Relaxed structures: Cu(111) on MoC(10−10) (tungsten carbide structure)

The metal film is strained to fit the substrate, and the learned potential PET-MAD placed it. DFT then relaxed the substrate's upper half and the film's two nearest planes, with the rest of the film rigid.

The substrate's slab alone (40 C and 40 Mo atoms), relaxed in r2SCAN+rVV10:
80
Lattice="-2.906 -8.4446 0 8.7179 -2.8149 0 0 0 27.2669" pbc="T T F"
C -2.902 -8.444 5.5
C 0.004 -8.444 5.5
C 2.91 -8.444 5.5
C 5.816 -8.444 5.5
C 0.004 -5.629 5.5
C 2.91 -5.629 5.5
C 5.816 -5.629 5.5
C 0.004 -2.814 5.5
C 2.91 -2.814 5.5
C 5.816 -2.814 5.5
Mo 1.458 -9.851 5.885
Mo 4.364 -9.851 5.885
Mo -1.448 -7.036 5.885
Mo 1.458 -7.036 5.885
Mo 4.364 -7.036 5.885
Mo -1.448 -4.221 5.885
Mo 1.458 -4.221 5.885
Mo 4.364 -4.221 5.885
Mo 7.27 -4.221 5.885
Mo 1.458 -1.406 5.885
Mo 0 -8.445 8.004
Mo 2.906 -8.445 8.004
Mo 5.812 -8.445 8.004
Mo 0 -5.63 8.004
Mo 2.906 -5.63 8.004
Mo 5.812 -5.63 8.004
Mo 0 -2.815 8.004
Mo 2.906 -2.815 8.004
Mo 5.812 -2.815 8.004
Mo 0 0 8.004
C 4.359 -9.852 8.832
C -1.453 -7.037 8.832
C 1.453 -7.037 8.832
C 4.359 -7.037 8.832
C -1.453 -4.222 8.832
C 1.453 -4.222 8.832
C 4.359 -4.222 8.832
C 7.265 -4.222 8.832
C 1.453 -1.407 8.832
C 4.359 -1.408 8.832
Mo -1.453 -8.445 10.523
Mo 1.453 -8.445 10.523
Mo 4.359 -8.445 10.523
Mo -1.453 -5.63 10.523
Mo 1.453 -5.63 10.523
Mo 4.359 -5.63 10.523
Mo 7.265 -5.63 10.523
Mo 1.453 -2.815 10.523
Mo 4.359 -2.815 10.523
Mo 7.265 -2.815 10.523
C 2.906 -9.853 11.348
C 5.812 -9.853 11.348
C 0 -7.038 11.348
C 2.906 -7.038 11.348
C 5.812 -7.038 11.348
C 0 -4.223 11.348
C 2.906 -4.223 11.348
C 5.812 -4.223 11.348
C 0 -1.408 11.348
C 2.906 -1.408 11.348
Mo 0 -8.446 13.06
Mo 2.906 -8.446 13.06
Mo 5.812 -8.446 13.06
Mo 0 -5.631 13.06
Mo 2.906 -5.631 13.06
Mo 5.812 -5.631 13.06
Mo 0 -2.816 13.06
Mo 2.906 -2.816 13.06
Mo 5.812 -2.816 13.06
Mo 0 -0.001 13.06
C 4.359 -9.853 13.657
C -1.453 -7.038 13.657
C 1.453 -7.038 13.657
C 4.359 -7.038 13.657
C -1.453 -4.223 13.657
C 1.453 -4.223 13.657
C 4.359 -4.223 13.657
C 7.265 -4.223 13.657
C 1.453 -1.409 13.657
C 4.359 -1.408 13.657

The strained film alone (60 Cu atoms), relaxed in r2SCAN+rVV10:
60
Lattice="-2.906 -8.4446 0 8.7179 -2.8149 0 0 0 27.2669" pbc="T T F"
Cu 4.063 -9.995 15.955
Cu 1.544 -9.807 15.955
Cu 5.419 -7.931 15.955
Cu 2.9 -7.743 15.955
Cu 0.382 -7.555 15.955
Cu -2.137 -7.368 15.955
Cu 6.775 -5.866 15.955
Cu 4.256 -5.679 15.955
Cu 1.738 -5.491 15.955
Cu -0.781 -5.303 15.955
Cu 8.131 -3.802 15.955
Cu 5.613 -3.614 15.955
Cu 3.094 -3.427 15.955
Cu 0.576 -3.239 15.955
Cu 1.932 -1.175 15.955
Cu 5.382 -9.382 17.998
Cu 2.864 -9.194 17.998
Cu 0.345 -9.006 17.998
Cu 6.738 -7.317 17.998
Cu 4.22 -7.13 17.998
Cu 1.701 -6.942 17.998
Cu -0.817 -6.754 17.998
Cu 5.576 -5.065 17.998
Cu 3.057 -4.878 17.998
Cu 0.539 -4.69 17.998
Cu 6.932 -3.001 17.998
Cu 4.414 -2.814 17.998
Cu 1.895 -2.626 17.998
Cu -0.624 -2.438 17.998
Cu 0.733 -0.374 17.998
Cu 5.344 -10.83 20.054
Cu 4.182 -8.578 20.054
Cu 1.663 -8.39 20.054
Cu -0.855 -8.203 20.054
Cu 5.538 -6.514 20.054
Cu 3.019 -6.326 20.054
Cu 0.501 -6.138 20.054
Cu -2.017 -5.951 20.054
Cu 6.894 -4.449 20.054
Cu 4.376 -4.262 20.054
Cu 1.857 -4.074 20.054
Cu -0.661 -3.886 20.054
Cu 5.732 -2.197 20.054
Cu 3.213 -2.01 20.054
Cu 0.695 -1.822 20.054
Cu 4.117 -10.017 22.11
Cu 1.599 -9.829 22.11
Cu 5.473 -7.952 22.11
Cu 2.955 -7.765 22.11
Cu 0.436 -7.577 22.11
Cu -2.082 -7.389 22.11
Cu 6.829 -5.888 22.11
Cu 4.311 -5.7 22.11
Cu 1.792 -5.513 22.11
Cu -0.726 -5.325 22.11
Cu 8.186 -3.824 22.11
Cu 5.667 -3.636 22.11
Cu 3.149 -3.449 22.11
Cu 0.63 -3.261 22.11
Cu 1.986 -1.197 22.11
